Relaxed crystal structures

BeGa2O4 (Cc), relaxed in r2SCAN:
{"group": "Cc", "cell": {"a": 7.866, "b": 13.822, "c": 5.749, "beta": 92.38}, "sites": [["Be", "4a", 0.298, 0.2218, 0.656], ["Be", "4a", 0.8324, 0.9113, 0.4595], ["Ga", "4a", 0.5458, 0.0452, 0.6587], ["Ga", "4a", 0.6688, 0.2477, 0.6659], ["Ga", "4a", 0.211, 0.9499, 0.4412], ["Ga", "4a", 0.4486, 0.6216, 0.4504], ["O", "4a", 0.6544, 0.9748, 0.4433], ["O", "4a", 0.2299, 0.8191, 0.4119], ["O", "4a", 0.6552, 0.6891, 0.4479], ["O", "4a", 0.3289, -0.0084, 0.7075], ["O", "4a", 0.8272, 0.1487, 0.7086], ["O", "4a", 0.3445, 0.3372, 0.6759], ["O", "4a", 0.4818, 0.1704, 0.6044], ["O", "4a", 0.9919, 0.9896, 0.4609]]}

BeB2O4 (P1), relaxed in r2SCAN:
{"group": "P1", "cell": {"a": 6.822, "b": 6.828, "c": 4.957, "alpha": 90.77, "beta": 89.19, "gamma": 120.57}, "sites": [["Be", "1a", 0.083, 0.514, 0.656], ["Be", "1a", 0.5759, 0.486, 0.153], ["Be", "1a", 0.8412, 0.0818, 0.4405], ["Be", "1a", 0.0829, 0.8325, 0.95], ["B", "1a", 0.4954, 0.577, 0.6566], ["B", "1a", 0.4491, 0.9237, 0.672], ["B", "1a", 0.5283, 0.0788, 0.1539], ["B", "1a", 0.9269, 0.4299, 0.1741], ["B", "1a", 0.256, 0.1595, 0.4434], ["B", "1a", 0.919, 0.7371, 0.4589], ["B", "1a", 0.1579, 0.2533, 0.9616], ["B", "1a", 0.7424, 0.9164, 0.9405], ["O", "1a", 0.6607, 0.615, 0.4415], ["O", "1a", 0.4058, 0.0512, 0.4333], ["O", "1a", 0.9606, 0.3441, 0.4162], ["O", "1a", 0.6144, 0.6637, 0.9137], ["O", "1a", 0.0605, 0.398, 0.9505], ["O", "1a", 0.3619, 0.9639, 0.9302], ["O", "1a", 0.3181, 0.3199, 0.6909], ["O", "1a", 0.6897, 1.0117, 0.7087], ["O", "1a", -0.0085, 0.6805, 0.6922], ["O", "1a", 0.3081, 0.2982, 0.195], ["O", "1a", 0.9949, 0.6721, 0.2091], ["O", "1a", 0.6668, -0.0235, 0.1875], ["O", "1a", 0.3564, 0.6829, 0.6015], ["O", "1a", 0.6793, 0.3198, 0.1011], ["O", "1a", 0.017, -0.0107, 0.4493], ["O", "1a", -0.009, 0.0121, 0.9494]]}
